Relaxed structures from a DFT study of these cases:
- tricarbonyl(cycloheptatriene)molybdenum adsorbed on a full inhibitor layer of acetylacetone (enol) (bound by Hacac → C5H7O2* + ½ H2; 2.7 per nm²) on bare W(110)
- the reaction Mo(cht)(CO)3 → Mo(cht)(CO)2* + CO* (Mo(cht)(CO)3 = tricarbonyl(cycloheptatriene)molybdenum) at a full inhibitor layer of acetylacetone (enol) (bound by Hacac → C5H7O2* + ½ H2; 2.7 per nm²) on bare W(110)
- the reaction [C5H7O2]* + Mo(cht)(CO)3 → [C5H7O2]Mo(cht)(CO)2* + CO (Mo(cht)(CO)3 = tricarbonyl(cycloheptatriene)molybdenum) at a full inhibitor layer of acetylacetone (enol) (bound by Hacac → C5H7O2* + ½ H2; 2.7 per nm²) on bare W(110)
- the reaction Mo(cht)(CO)3 → C10H7MoO3* + H* (by C-H scission; Mo(cht)(CO)3 = tricarbonyl(cycloheptatriene)molybdenum) at a full inhibitor layer of acetylacetone (enol) (bound by Hacac → C5H7O2* + ½ H2; 2.7 per nm²) on bare W(110)
- tricarbonyl(cycloheptatriene)molybdenum adsorbed on a full inhibitor layer of acetylacetone (enol) (bound by Hacac → C5H7O2* + ½ H2; 2.7 per nm²), less one molecule per cell, on bare W(110)
- the reaction Mo(cht)(CO)3 → C10H7MoO3* + H* (by C-H scission; Mo(cht)(CO)3 = tricarbonyl(cycloheptatriene)molybdenum) at a full inhibitor layer of acetylacetone (enol) (bound by Hacac → C5H7O2* + ½ H2; 2.7 per nm²), less one molecule per cell, on bare W(110)

They can include metastable forms and reference structures, such as a clean host or a free molecule. Learned potentials proposed many of the starting structures, and made any amorphous part.

A slab (C30H36MoO11W84), relaxed in r2SCAN+rVV10 with the first 42 atoms held:
162
Lattice="12.9382 0 0 -5.9863 11.47 0 0 0 30" pbc="T T F"
W 3.862 0.273 6
W 11.586 0.819 6
W 6.373 1.365 6
W 1.159 1.912 6
W 8.883 2.458 6
W 3.669 3.004 6
W -1.545 3.55 6
W 6.179 4.096 6
W 0.965 4.643 6
W 8.69 5.189 6
W 3.476 5.735 6
W -1.738 6.281 6
W 5.986 6.827 6
W 0.772 7.374 6
W 8.497 7.92 6
W 3.283 8.466 6
W -1.931 9.012 6
W 5.793 9.558 6
W 0.579 10.104 6
W -4.635 10.651 6
W 3.09 11.197 6
W 0 0 8.235
W 7.724 0.546 8.235
W 2.51 1.092 8.235
W 10.235 1.639 8.235
W 5.021 2.185 8.235
W -0.193 2.731 8.235
W 7.531 3.277 8.235
W 2.317 3.823 8.235
W 10.042 4.37 8.235
W 4.828 4.916 8.235
W -0.386 5.462 8.235
W 7.338 6.008 8.235
W 2.124 6.554 8.235
W -3.09 7.101 8.235
W 4.635 7.647 8.235
W -0.579 8.193 8.235
W 7.145 8.739 8.235
W 1.931 9.285 8.235
W -3.283 9.832 8.235
W 4.441 10.378 8.235
W -0.772 10.924 8.235
W 11.599 0.826 10.45
W 8.668 5.19 10.445
W 0.753 7.373 10.432
W -1.921 8.996 10.45
W 5.782 9.562 10.438
W 3.84 0.277 10.465
W 6.367 1.347 10.515
W 1.153 1.893 10.5
W 8.861 2.457 10.465
W 3.655 3.008 10.469
W -1.542 3.531 10.497
W 6.162 4.063 10.492
W 0.946 4.642 10.465
W 3.476 5.714 10.51
W -1.753 6.258 10.466
W 5.98 6.821 10.466
W 8.517 7.924 10.492
W 3.267 8.442 10.46
W 0.598 10.115 10.483
W -4.637 10.63 10.519
W 3.102 11.187 10.45
W 4.44 10.299 12.531
W 2.519 1.033 12.622
W 7.558 3.257 12.635
W -0.385 5.466 12.626
W 7.356 5.965 12.588
W 2.063 6.568 12.648
W -0.573 8.144 12.563
W -0.811 10.886 12.648
W 7.864 0.514 12.705
W 10.209 1.599 12.654
W -0.133 2.772 12.726
W 2.269 3.784 12.715
W 9.981 4.362 12.677
W 4.914 4.954 12.716
W -3.097 7.093 12.684
W 4.671 7.62 12.676
W 7.051 8.694 12.658
W 1.893 9.278 12.675
W -3.161 9.786 12.733
W 4.979 2.105 12.808
W 6.908 11.384 12.823
O 11.987 1.481 14.136
O 7.51 1.904 14.247
O 4.124 3.723 14.152
O -0.616 4.184 14.285
O 4.529 6.387 14.34
O -3.544 8.428 14.33
O 1.496 10.651 14.315
O -3.607 11.174 14.274
C 2.358 5.302 14.621
C 3.147 6.549 14.632
C 8.006 8.442 14.645
C 0.112 10.71 14.647
C 5.509 0.577 14.736
C 10.692 1.623 14.729
C 6.158 1.9 14.694
C 10.232 2.996 14.742
C -1.987 4.263 14.682
C 2.846 3.921 14.77
C 7.407 9.758 14.798
C -4.948 11.096 14.755
H 9.274 3.077 15.248
H 1.419 5.401 15.163
H 4.597 0.57 15.327
H 7.922 6.395 15.305
H 0 8.698 15.383
H 6.497 9.721 15.389
H 4.632 11.108 15.512
H -1.749 6.195 15.555
C 7.612 7.392 15.646
H 3.392 8.453 15.602
H 0.857 1.527 15.742
H 6.273 3.795 15.712
C -0.279 9.711 15.698
C 10.33 0.654 15.805
C -2.136 5.211 15.837
H 6.53 7.378 15.785
C 2.959 7.47 15.808
H 9.246 0.659 15.927
C 6.076 2.742 15.939
H -1.357 9.735 15.862
C 0.847 0.468 15.982
H 2.954 2.193 16.036
H 1.897 7.605 16.016
C 2.682 3.247 16.086
H 9.754 5.319 16.114
H 5.107 2.66 16.419
H 1.64 3.321 16.398
H -0.097 0.23 16.465
H 6.834 2.386 16.647
H 8.094 7.594 16.612
H 0.232 9.939 16.644
H 1.649 0.254 16.695
H -1.58 4.849 16.713
H 3.444 7.051 16.699
H 10.796 0.896 16.768
H 3.296 3.737 16.851
H -2.311 7.745 17.086
O 4.038 0.26 17.801
H -0.086 8.054 17.893
C -2.162 7.664 18.156
H 8.811 6.918 18.378
C -2.39 10.88 18.445
C -0.756 7.746 18.693
O 6.947 9.893 18.665
C -3.227 7.21 18.907
H -0.413 6.764 19.043
C -4.902 9.719 19.005
Mo -3.046 9.441 19.63
H 0.072 9.524 19.748
C -0.698 8.764 19.807
C -3.346 7.203 20.336
H 8.685 6.762 20.733
C -3.452 10.852 20.937
C -1.344 8.626 21.02
C -2.521 7.846 21.271
O 2.251 0.208 21.693
H -1.023 9.258 21.841
H -2.872 7.834 22.297

A slab (C30H36MoO11W84), relaxed in r2SCAN+rVV10 with the first 42 atoms held:
162
Lattice="12.9382 0 0 -5.9863 11.47 0 0 0 30" pbc="T T F"
W 3.862 0.273 6
W 11.586 0.819 6
W 6.373 1.365 6
W 1.159 1.912 6
W 8.883 2.458 6
W 3.669 3.004 6
W -1.545 3.55 6
W 6.179 4.096 6
W 0.965 4.643 6
W 8.69 5.189 6
W 3.476 5.735 6
W -1.738 6.281 6
W 5.986 6.827 6
W 0.772 7.374 6
W 8.497 7.92 6
W 3.283 8.466 6
W -1.931 9.012 6
W 5.793 9.558 6
W 0.579 10.104 6
W -4.635 10.651 6
W 3.09 11.197 6
W 0 0 8.235
W 7.724 0.546 8.235
W 2.51 1.092 8.235
W 10.235 1.639 8.235
W 5.021 2.185 8.235
W -0.193 2.731 8.235
W 7.531 3.277 8.235
W 2.317 3.823 8.235
W 10.042 4.37 8.235
W 4.828 4.916 8.235
W -0.386 5.462 8.235
W 7.338 6.008 8.235
W 2.124 6.554 8.235
W -3.09 7.101 8.235
W 4.635 7.647 8.235
W -0.579 8.193 8.235
W 7.145 8.739 8.235
W 1.931 9.285 8.235
W -3.283 9.832 8.235
W 4.441 10.378 8.235
W -0.772 10.924 8.235
W 11.598 0.827 10.45
W 8.669 5.19 10.445
W 0.754 7.373 10.432
W -1.921 8.997 10.45
W 5.781 9.563 10.438
W 3.84 0.276 10.467
W 6.366 1.347 10.515
W 1.153 1.893 10.503
W 8.86 2.457 10.463
W 3.655 3.006 10.469
W -1.541 3.531 10.496
W 6.162 4.064 10.491
W 0.946 4.642 10.465
W 3.476 5.714 10.511
W -1.752 6.258 10.463
W 5.981 6.821 10.467
W 8.517 7.923 10.49
W 3.267 8.442 10.46
W 0.597 10.115 10.484
W -4.637 10.631 10.518
W 3.102 11.187 10.45
W 4.438 10.3 12.53
W 2.516 1.028 12.624
W 7.559 3.257 12.632
W -0.385 5.466 12.626
W 7.356 5.964 12.593
W 2.062 6.566 12.649
W -0.571 8.145 12.562
W 7.053 8.696 12.65
W 7.864 0.512 12.703
W 10.209 1.6 12.654
W -0.135 2.775 12.729
W 2.269 3.781 12.718
W 9.983 4.363 12.672
W 4.912 4.955 12.715
W -3.093 7.092 12.677
W 4.67 7.621 12.674
W 1.891 9.278 12.676
W -3.163 9.781 12.734
W -0.813 10.888 12.653
W 4.977 2.106 12.806
W 6.9 11.387 12.82
O 11.984 1.488 14.138
O 4.12 3.72 14.148
O 7.517 1.906 14.242
O -0.623 4.195 14.288
O 4.524 6.386 14.338
O -3.539 8.404 14.334
O 1.498 10.654 14.317
O -3.622 11.159 14.275
C 2.355 5.298 14.626
C 3.141 6.546 14.633
C 8.011 8.411 14.646
C 5.519 0.589 14.749
C 10.688 1.633 14.731
C 6.166 1.91 14.692
C 10.228 3.008 14.743
C -1.994 4.276 14.686
C 0.116 10.721 14.653
C 2.843 3.917 14.773
C 7.413 9.716 14.829
C -4.966 11.068 14.755
H 7.83 6.307 15.103
H 9.269 3.086 15.247
H 1.416 5.397 15.167
H 4.607 0.586 15.342
H -0.043 8.694 15.347
H 6.487 9.675 15.395
H 4.633 11.122 15.517
H -1.792 6.219 15.571
C 7.587 7.286 15.552
H 3.385 8.453 15.596
H 0.854 1.514 15.718
H 6.308 3.824 15.658
H 6.51 7.312 15.721
C -0.284 9.708 15.689
C 10.328 0.667 15.81
C -2.157 5.223 15.842
C 2.955 7.469 15.807
H 9.244 0.67 15.933
C 6.092 2.783 15.915
H -1.359 9.764 15.86
C 0.843 0.459 15.972
H 2.961 2.187 16.033
H 1.895 7.602 16.022
C 2.681 3.239 16.089
H 9.729 5.309 16.115
H 5.12 2.734 16.392
H 1.64 3.304 16.405
H -0.102 0.245 16.468
H 8.109 7.332 16.516
H 6.835 2.431 16.639
H 0.241 9.895 16.636
H 1.653 0.26 16.682
H -1.597 4.864 16.716
H 3.445 7.052 16.697
H 10.793 0.917 16.771
H -3.417 9.496 16.757
H 3.291 3.73 16.857
H -1.642 8.101 17.494
C -3.474 9.144 17.782
H 7.489 9.883 17.911
O 5.186 0.554 18.064
C -2.436 8.15 18.238
H -2.864 7.142 18.314
C -4.657 9.379 18.455
C 4.312 0.085 18.652
O 1.079 1.754 19.171
C 1.721 0.806 19.331
C -1.854 8.59 19.558
H -0.774 8.618 19.646
Mo -3.139 10.693 19.661
C 8.02 9.16 19.848
H 7.011 9.374 20.18
C -2.575 8.68 20.731
C -3.994 8.857 20.859
C 3.428 0.217 21.262
H -2.02 8.744 21.661
H -4.381 8.866 21.871
O 3.733 0.833 22.19

A slab (C20H28O8W84), relaxed in r2SCAN+rVV10 with the first 42 atoms held:
140
Lattice="12.9382 0 0 -5.9863 11.47 0 0 0 25" pbc="T T F"
W 3.862 0.273 6
W 11.586 0.819 6
W 6.373 1.365 6
W 1.159 1.912 6
W 8.883 2.458 6
W 3.669 3.004 6
W -1.545 3.55 6
W 6.179 4.096 6
W 0.965 4.643 6
W 8.69 5.189 6
W 3.476 5.735 6
W -1.738 6.281 6
W 5.986 6.827 6
W 0.772 7.374 6
W 8.497 7.92 6
W 3.283 8.466 6
W -1.931 9.012 6
W 5.793 9.558 6
W 0.579 10.104 6
W -4.635 10.651 6
W 3.09 11.197 6
W 0 0 8.235
W 7.724 0.546 8.235
W 2.51 1.092 8.235
W 10.235 1.639 8.235
W 5.021 2.185 8.235
W -0.193 2.731 8.235
W 7.531 3.277 8.235
W 2.317 3.823 8.235
W 10.042 4.37 8.235
W 4.828 4.916 8.235
W -0.386 5.462 8.235
W 7.338 6.008 8.235
W 2.124 6.554 8.235
W -3.09 7.101 8.235
W 4.635 7.647 8.235
W -0.579 8.193 8.235
W 7.145 8.739 8.235
W 1.931 9.285 8.235
W -3.283 9.832 8.235
W 4.441 10.378 8.235
W -0.772 10.924 8.235
W 8.668 5.189 10.445
W 0.754 7.374 10.432
W -1.92 8.997 10.449
W 5.782 9.562 10.439
W 3.84 0.277 10.465
W 11.599 0.826 10.452
W 6.367 1.347 10.516
W 1.152 1.893 10.501
W 8.861 2.457 10.464
W 3.655 3.007 10.469
W -1.541 3.53 10.497
W 6.162 4.063 10.492
W 0.945 4.642 10.465
W 3.475 5.714 10.51
W -1.753 6.257 10.464
W 5.98 6.819 10.466
W 8.516 7.923 10.491
W 3.268 8.443 10.459
W 0.598 10.115 10.483
W -4.637 10.631 10.519
W 3.102 11.187 10.45
W 4.44 10.301 12.531
W 2.517 1.034 12.62
W 7.558 3.256 12.634
W -0.386 5.467 12.624
W 7.356 5.964 12.589
W 2.063 6.569 12.645
W -0.572 8.145 12.562
W -0.812 10.887 12.649
W 7.863 0.513 12.706
W 10.208 1.6 12.655
W -0.133 2.773 12.73
W 2.267 3.785 12.714
W 9.98 4.362 12.676
W 4.915 4.952 12.716
W -3.095 7.091 12.678
W 4.671 7.62 12.676
W 7.051 8.69 12.656
W 1.893 9.278 12.674
W -3.162 9.788 12.73
W 4.978 2.104 12.81
W 6.906 11.383 12.831
O 11.995 1.487 14.147
O 7.504 1.902 14.248
O 4.124 3.725 14.157
O -0.622 4.193 14.284
O 4.531 6.387 14.339
O -3.539 8.42 14.315
O 1.492 10.647 14.317
O -3.619 11.168 14.27
C 2.358 5.308 14.62
C 3.149 6.553 14.63
C 8.017 8.419 14.65
C 5.508 0.569 14.746
C 10.694 1.629 14.73
C 6.152 1.896 14.696
C 10.231 3.002 14.741
C -1.993 4.273 14.687
C 0.109 10.703 14.653
C 2.843 3.927 14.766
C 7.411 9.727 14.804
C -4.959 11.075 14.758
H 9.272 3.079 15.246
H 1.419 5.41 15.161
H 4.591 0.562 15.33
H 7.914 6.353 15.251
H -0.02 8.679 15.358
H 6.495 9.683 15.385
H 4.635 11.118 15.517
H -1.79 6.21 15.588
C 7.641 7.346 15.635
H 3.395 8.459 15.592
H 6.29 3.791 15.708
C -0.286 9.689 15.691
C 10.33 0.663 15.807
H 0.866 1.487 15.789
H 6.564 7.348 15.809
C 2.964 7.476 15.803
H 9.246 0.666 15.926
C 6.073 2.743 15.938
C -2.148 5.211 15.851
H -1.364 9.714 15.856
C 0.851 0.423 16.004
H 2.934 2.193 16.019
H 1.904 7.611 16.019
C 2.664 3.247 16.078
H 9.741 5.288 16.137
H 5.096 2.687 16.405
H 1.618 3.322 16.377
H -0.095 0.186 16.484
H 8.166 7.493 16.588
H 0.23 9.886 16.64
H 1.657 0.186 16.71
H 6.818 2.379 16.656
H -1.579 4.845 16.715
H 3.454 7.06 16.693
H 10.793 0.912 16.771
H 3.27 3.732 16.854

A slab (C30H36MoO11W84), relaxed in r2SCAN+rVV10 with the first 42 atoms held:
162
Lattice="12.9382 0 0 -5.9863 11.47 0 0 0 30" pbc="T T F"
W 3.862 0.273 6
W 11.586 0.819 6
W 6.373 1.365 6
W 1.159 1.912 6
W 8.883 2.458 6
W 3.669 3.004 6
W -1.545 3.55 6
W 6.179 4.096 6
W 0.965 4.643 6
W 8.69 5.189 6
W 3.476 5.735 6
W -1.738 6.281 6
W 5.986 6.827 6
W 0.772 7.374 6
W 8.497 7.92 6
W 3.283 8.466 6
W -1.931 9.012 6
W 5.793 9.558 6
W 0.579 10.104 6
W -4.635 10.651 6
W 3.09 11.197 6
W 0 0 8.235
W 7.724 0.546 8.235
W 2.51 1.092 8.235
W 10.235 1.639 8.235
W 5.021 2.185 8.235
W -0.193 2.731 8.235
W 7.531 3.277 8.235
W 2.317 3.823 8.235
W 10.042 4.37 8.235
W 4.828 4.916 8.235
W -0.386 5.462 8.235
W 7.338 6.008 8.235
W 2.124 6.554 8.235
W -3.09 7.101 8.235
W 4.635 7.647 8.235
W -0.579 8.193 8.235
W 7.145 8.739 8.235
W 1.931 9.285 8.235
W -3.283 9.832 8.235
W 4.441 10.378 8.235
W -0.772 10.924 8.235
W 8.667 5.188 10.445
W 0.755 7.374 10.434
W -1.92 8.995 10.447
W 5.78 9.567 10.44
W 3.841 0.279 10.465
W 11.596 0.828 10.45
W 6.369 1.347 10.512
W 1.153 1.894 10.499
W 8.859 2.454 10.465
W 3.654 3.007 10.472
W -1.543 3.531 10.497
W 6.161 4.064 10.492
W 0.944 4.64 10.466
W 3.474 5.714 10.515
W -1.756 6.257 10.466
W 5.983 6.815 10.458
W 8.513 7.924 10.49
W 3.27 8.441 10.465
W 0.602 10.112 10.478
W -4.636 10.634 10.515
W 3.102 11.188 10.453
W 4.439 10.32 12.543
W 2.524 1.019 12.636
W 7.553 3.255 12.632
W -0.388 5.465 12.627
W 7.346 5.971 12.587
W -0.574 8.139 12.561
W 7.062 8.699 12.65
W -0.8 10.889 12.621
W 7.849 0.515 12.721
W 10.198 1.59 12.655
W -0.14 2.768 12.727
W 2.264 3.768 12.723
W 9.975 4.368 12.676
W 4.905 4.962 12.728
W 2.05 6.548 12.653
W -3.104 7.091 12.682
W 4.69 7.611 12.682
W 1.87 9.275 12.688
W -3.156 9.787 12.712
W 4.979 2.104 12.809
W 6.916 11.389 12.807
H 3.684 9.054 13.695
O 4.105 3.717 14.144
O 12.001 1.488 14.155
O 7.47 1.897 14.255
O -0.635 4.192 14.275
O 4.493 6.37 14.347
O -3.533 8.44 14.313
O 1.468 10.628 14.346
O -3.522 11.175 14.298
C 2.322 5.279 14.617
C 3.108 6.526 14.644
C 8.021 8.463 14.632
C 0.076 10.69 14.643
C 10.702 1.633 14.728
C 6.123 1.876 14.721
C 10.224 3.003 14.728
C -2.004 4.276 14.686
C 7.421 9.8 14.718
C -4.884 11.132 14.712
C 5.495 0.549 14.792
C 2.824 3.903 14.774
H -0.153 8.605 15.142
H 9.266 3.073 15.236
H 1.385 5.371 15.164
H 4.556 0.539 15.342
H 6.516 9.782 15.318
H 7.928 6.446 15.364
H 4.63 11.133 15.549
H -1.793 6.208 15.604
C -0.406 9.594 15.555
H 6.147 3.816 15.667
C 7.644 7.457 15.684
H 3.425 8.369 15.697
H -1.489 9.642 15.677
C 10.338 0.688 15.821
H 0.936 1.528 15.771
C 2.925 7.408 15.848
H 6.566 7.463 15.848
H 9.255 0.711 15.94
C 6.044 2.762 15.939
C -2.15 5.206 15.857
C 0.902 0.461 15.969
H 1.866 7.588 16.033
H 2.976 2.21 16.082
C 2.695 3.262 16.111
H 9.741 5.28 16.151
H -0.06 0.233 16.422
H 1.659 3.337 16.444
H 5.109 2.63 16.476
H 0.06 9.659 16.545
H 6.869 2.503 16.614
H 8.161 7.674 16.628
H 1.687 0.198 16.689
H -1.573 4.838 16.715
H 3.357 6.926 16.735
H 10.801 0.947 16.782
H 3.319 3.783 16.847
H 2.403 10.006 16.847
H 6.959 0.335 17.16
C 2.352 10.389 17.86
C 1.499 11.466 18.045
O 0.235 7.014 18.153
H 3.634 8.79 18.471
C 0.474 8.015 18.681
O -2.185 10.171 18.676
C 3.113 9.663 18.843
C -1.089 10.038 19.02
H 6.363 1.421 19.182
C 7.132 0.664 19.273
Mo 0.788 9.763 19.522
C 3.153 9.868 20.223
C 7.56 0.369 20.566
H 3.732 9.144 20.785
C 2.5 10.855 21.002
C 0.091 8.941 21.199
H 7.092 0.946 21.355
H 2.615 10.762 22.074
O -0.329 8.461 22.156

A slab (C30H36MoO11W84, net moment 1 μB), relaxed in r2SCAN+rVV10 with the first 42 atoms held:
162
Lattice="12.9382 0 0 -5.9863 11.47 0 0 0 30" pbc="T T F"
W 3.862 0.273 6
W 11.586 0.819 6
W 6.373 1.365 6
W 1.159 1.912 6
W 8.883 2.458 6
W 3.669 3.004 6
W -1.545 3.55 6
W 6.179 4.096 6
W 0.965 4.643 6
W 8.69 5.189 6
W 3.476 5.735 6
W -1.738 6.281 6
W 5.986 6.827 6
W 0.772 7.374 6
W 8.497 7.92 6
W 3.283 8.466 6
W -1.931 9.012 6
W 5.793 9.558 6
W 0.579 10.104 6
W -4.635 10.651 6
W 3.09 11.197 6
W 0 0 8.235
W 7.724 0.546 8.235
W 2.51 1.092 8.235
W 10.235 1.639 8.235
W 5.021 2.185 8.235
W -0.193 2.731 8.235
W 7.531 3.277 8.235
W 2.317 3.823 8.235
W 10.042 4.37 8.235
W 4.828 4.916 8.235
W -0.386 5.462 8.235
W 7.338 6.008 8.235
W 2.124 6.554 8.235
W -3.09 7.101 8.235
W 4.635 7.647 8.235
W -0.579 8.193 8.235
W 7.145 8.739 8.235
W 1.931 9.285 8.235
W -3.283 9.832 8.235
W 4.441 10.378 8.235
W -0.772 10.924 8.235
W 11.597 0.827 10.45
W 8.667 5.188 10.445
W 0.755 7.374 10.434
W -1.92 8.995 10.447
W 5.78 9.566 10.44
W 3.841 0.279 10.465
W 6.369 1.347 10.512
W 1.153 1.894 10.5
W 8.859 2.454 10.465
W 3.654 3.007 10.472
W -1.543 3.531 10.497
W 6.161 4.064 10.492
W 0.943 4.64 10.466
W 3.474 5.714 10.515
W -1.755 6.257 10.466
W 5.983 6.814 10.458
W 8.514 7.923 10.49
W 3.27 8.442 10.465
W 0.602 10.112 10.478
W -4.636 10.633 10.515
W 3.102 11.188 10.453
W 4.44 10.32 12.543
W 2.524 1.02 12.634
W 7.554 3.255 12.632
W -0.389 5.464 12.628
W 7.346 5.97 12.587
W -0.575 8.139 12.562
W 7.062 8.699 12.649
W -0.801 10.89 12.621
W 7.85 0.515 12.721
W 10.198 1.59 12.656
W -0.14 2.768 12.728
W 2.264 3.769 12.722
W 9.976 4.368 12.675
W 4.904 4.961 12.728
W 2.051 6.549 12.652
W -3.103 7.091 12.681
W 4.689 7.609 12.683
W 1.869 9.275 12.687
W -3.157 9.786 12.713
W 4.978 2.104 12.808
W 6.914 11.387 12.809
H 3.683 9.056 13.694
O 4.104 3.717 14.144
O 11.999 1.488 14.153
O 7.469 1.898 14.255
O -0.632 4.192 14.277
O 4.497 6.369 14.349
O -3.532 8.437 14.314
O 1.469 10.629 14.344
O -3.529 11.173 14.295
C 2.323 5.282 14.616
C 3.112 6.526 14.644
C 8.022 8.459 14.634
C 0.076 10.69 14.642
C 10.7 1.635 14.729
C 6.121 1.876 14.721
C 10.224 3.006 14.728
C -2.001 4.278 14.686
C 7.421 9.793 14.725
C -4.891 11.127 14.716
C 5.494 0.548 14.791
C 2.824 3.905 14.773
H -0.151 8.605 15.143
H 9.267 3.078 15.237
H 1.387 5.376 15.164
H 4.556 0.538 15.342
H 6.515 9.771 15.323
H 7.927 6.436 15.352
H 4.627 11.136 15.55
H -1.789 6.211 15.602
C -0.402 9.595 15.556
H 6.148 3.815 15.669
C 7.645 7.445 15.679
H 3.436 8.367 15.699
H -1.485 9.642 15.682
C 10.336 0.69 15.822
H 0.929 1.523 15.773
C 2.928 7.409 15.846
H 6.567 7.451 15.844
H 9.253 0.714 15.941
C 6.041 2.761 15.939
C -2.148 5.209 15.856
C 0.898 0.456 15.972
H 1.87 7.597 16.026
H 2.969 2.208 16.078
C 2.69 3.261 16.109
H 9.742 5.286 16.148
H -0.062 0.227 16.428
H 1.654 3.337 16.439
H 5.105 2.631 16.473
H 0.067 9.661 16.544
H 6.864 2.499 16.616
H 8.163 7.655 16.624
H 1.685 0.195 16.69
H -1.573 4.841 16.715
H 3.351 6.925 16.737
H 10.798 0.949 16.783
H 3.313 3.779 16.848
H 2.415 9.994 16.863
H 6.969 0.329 17.167
C 2.359 10.381 17.874
O 0.227 7.019 18.138
C 1.507 11.461 18.054
H 3.643 8.789 18.496
C 0.47 8.017 18.67
O -2.182 10.161 18.659
C 3.126 9.667 18.862
C -1.088 10.032 19.009
H 6.369 1.416 19.186
C 7.144 0.665 19.279
Mo 0.783 9.759 19.51
C 3.169 9.884 20.239
C 7.577 0.38 20.572
H 3.754 9.165 20.802
C 2.55 10.898 21.012
C 0.113 8.954 21.21
H 7.11 0.963 21.357
H 2.686 10.826 22.084
O -0.286 8.487 22.181

A slab (C30H36MoO11W84), relaxed in r2SCAN+rVV10 with the first 42 atoms held:
162
Lattice="12.9382 0 0 -5.9863 11.47 0 0 0 30" pbc="T T F"
W 3.862 0.273 6
W 11.586 0.819 6
W 6.373 1.365 6
W 1.159 1.912 6
W 8.883 2.458 6
W 3.669 3.004 6
W -1.545 3.55 6
W 6.179 4.096 6
W 0.965 4.643 6
W 8.69 5.189 6
W 3.476 5.735 6
W -1.738 6.281 6
W 5.986 6.827 6
W 0.772 7.374 6
W 8.497 7.92 6
W 3.283 8.466 6
W -1.931 9.012 6
W 5.793 9.558 6
W 0.579 10.104 6
W -4.635 10.651 6
W 3.09 11.197 6
W 0 0 8.235
W 7.724 0.546 8.235
W 2.51 1.092 8.235
W 10.235 1.639 8.235
W 5.021 2.185 8.235
W -0.193 2.731 8.235
W 7.531 3.277 8.235
W 2.317 3.823 8.235
W 10.042 4.37 8.235
W 4.828 4.916 8.235
W -0.386 5.462 8.235
W 7.338 6.008 8.235
W 2.124 6.554 8.235
W -3.09 7.101 8.235
W 4.635 7.647 8.235
W -0.579 8.193 8.235
W 7.145 8.739 8.235
W 1.931 9.285 8.235
W -3.283 9.832 8.235
W 4.441 10.378 8.235
W -0.772 10.924 8.235
W 8.66 5.192 10.435
W -1.754 6.265 10.445
W 0.756 7.372 10.43
W -1.918 9 10.444
W 5.797 9.561 10.443
W 3.096 11.197 10.448
W 3.842 0.28 10.465
W 11.581 0.806 10.467
W 6.37 1.351 10.51
W 1.149 1.882 10.49
W 8.856 2.458 10.468
W 3.659 3.007 10.469
W -1.542 3.526 10.488
W 6.16 4.072 10.49
W 0.944 4.642 10.455
W 3.479 5.717 10.509
W 5.981 6.821 10.471
W 8.512 7.927 10.492
W 3.281 8.455 10.483
W 0.602 10.113 10.483
W -4.635 10.635 10.519
W 2.518 1.024 12.638
W 7.543 3.257 12.644
W 9.991 4.388 12.62
W -0.398 5.46 12.624
W 7.347 5.964 12.605
W 2.049 6.548 12.631
W -0.572 8.142 12.55
W 7.094 8.691 12.639
W -0.797 10.897 12.643
W 7.871 0.52 12.7
W 10.221 1.595 12.688
W -0.131 2.77 12.697
W 2.267 3.742 12.666
W 4.915 4.974 12.748
W -3.088 7.095 12.657
W 4.682 7.615 12.695
W 1.871 9.276 12.686
W -3.136 9.793 12.716
W 4.443 10.273 12.689
W 5 2.124 12.79
W 6.89 11.411 12.832
O 12.001 1.552 14.147
O 4.195 3.703 14.172
O 7.585 1.911 14.267
O -0.503 4.218 14.299
O -3.427 8.412 14.308
O 1.454 10.659 14.312
O -3.54 11.182 14.28
O 4.362 6.414 14.368
C 2.291 5.15 14.546
C 10.26 3.165 14.602
C -1.874 4.387 14.62
C 2.955 6.464 14.617
C 4.443 9.69 14.577
C 5.521 0.649 14.711
C 10.709 1.773 14.744
C 6.23 1.942 14.683
C 2.889 3.823 14.723
C 8.149 8.425 14.667
C 0.077 10.755 14.651
C -4.899 11.068 14.728
C 7.534 9.695 14.828
H 9.321 3.282 15.138
H 1.337 5.149 15.063
H 7.996 6.315 15.092
H 4.609 0.678 15.304
H -0.054 8.77 15.445
H 6.629 9.633 15.415
C 7.724 7.284 15.543
H -1.619 6.305 15.56
H 6.38 3.847 15.693
H 6.646 7.299 15.685
H 2.63 8.325 15.699
O 4.506 9.412 15.742
C -0.351 9.788 15.718
H 0.877 1.476 15.759
C -2.035 5.319 15.788
C 2.503 7.254 15.81
H -1.435 9.805 15.835
C 6.149 2.802 15.917
C 0.879 0.413 15.976
H 3.019 2.12 16.032
H 9.851 5.442 16.042
H 1.437 7.064 15.952
H 10.775 0.089 16.071
C 10.463 1.125 16.052
C 2.725 3.169 16.053
H 9.39 1.164 16.251
H -0.068 0.156 16.446
H 5.173 2.764 16.386
H 1.682 3.231 16.36
H 8.211 7.339 16.524
H 6.887 2.429 16.637
H 1.674 0.183 16.694
H -1.513 4.912 16.664
H 3.032 6.926 16.709
H 0.112 10.042 16.681
H 10.986 1.669 16.848
H 3.328 3.699 16.801
H 2.392 10.871 17.347
O 5.585 5.989 17.621
C 5.291 7.113 17.727
H 1.564 8.741 17.93
Mo 4.721 8.928 18.001
C 6.643 9.281 18.054
O 7.782 9.432 18.235
C 2.831 10.438 18.244
H 10.013 0.677 18.477
C 2.398 9.099 18.52
C 3.788 11.178 18.89
H 2.553 7.162 19.34
C 2.998 8.152 19.365
C 4.213 8.262 20.096
C 4.988 9.435 20.174
C 4.381 10.823 20.225
H 11.154 0.071 20.461
H 4.614 7.336 20.493
H 5.954 9.322 20.655
H 3.629 10.898 21.023
